Relaxed crystal structures

NiZr2S4 (Cm), relaxed in r2SCAN:
{"group": "Im", "cell": {"a": 6.316, "b": 3.687, "c": 11.635, "beta": 89.98}, "sites": [["Zr", "2a", 0, 0, 0], ["Zr", "2a", 0.0115, 0, 0.5041], ["S", "2a", 0.3343, 0, 0.1272], ["S", "2a", 0.6691, 0, 0.3737], ["S", "2a", 0.3423, 0, 0.6323], ["S", "2a", 0.6717, 0, 0.8747], ["Ni", "2a", 0.6733, 0, 0.1765]]}

NiZrS2 (Pnma), relaxed in r2SCAN:
{"group": "Pnma", "cell": {"a": 12.595, "b": 3.706, "c": 5.895}, "sites": [["Zr", "4c", 0.1203, 0.25, 0.017], ["S", "4c", 0.7913, 0.25, 0.7564], ["S", "4c", 0.9488, 0.25, 0.2634], ["Ni", "4c", 0.9618, 0.25, 0.6557]]}

PdZrS2 (P3m1), relaxed in r2SCAN:
{"group": "P3m1", "cell": {"a": 3.854, "c": 6.061}, "sites": [["Zr", "1a", 0, 0, 0], ["S", "1b", "1/3", "2/3", 0.2242], ["S", "1c", "2/3", "1/3", 0.7625], ["Pd", "1c", "2/3", "1/3", 0.3519]]}

PtZrS2 (P3m1), relaxed in r2SCAN:
{"group": "P3m1", "cell": {"a": 3.916, "c": 5.878}, "sites": [["Zr", "1a", 0, 0, 0], ["S", "1b", "1/3", "2/3", 0.2566], ["S", "1c", "2/3", "1/3", 0.7621], ["Pt", "1c", "2/3", "1/3", 0.3319]]}

Ni3Zr4S8 (Cm), relaxed in r2SCAN:
{"group": "Im", "cell": {"a": 8.601, "b": 7.363, "c": 8.609, "beta": 95.57}, "sites": [["Zr", "2a", 0.8333, 0, 0.1667], ["Zr", "2a", 0.3407, 0, 0.6676], ["Zr", "4b", 0.5858, 0.2447, 0.4149], ["S", "2a", 0.8038, 0, 0.4671], ["S", "2a", 0.2967, 0, 0.9617], ["S", "4b", 0.0505, 0.2485, 0.2118], ["S", "2a", 0.3758, 0, 0.371], ["S", "2a", 0.8758, 0, 0.8726], ["S", "4b", 0.1227, 0.2514, 0.6195], ["Ni", "2a", 0.6792, 0, 0.6732], ["Ni", "4b", 0.9239, 0.2485, 0.4213]]}

Ni2Zr3S6 (R3), relaxed in r2SCAN:
{"group": "R3", "cell": {"a": 6.35, "c": 17.415}, "sites": [["Zr", "9b", 0.3305, 0.0001, 0], ["S", "9b", 0.667, 0.0054, 0.0862], ["S", "3a", 0, 0, 0.2473], ["S", "3a", 0, 0, 0.5801], ["S", "3a", 0, 0, 0.9152], ["Ni", "3a", 0, 0, 0.1166], ["Ni", "3a", 0, 0, 0.4474]]}
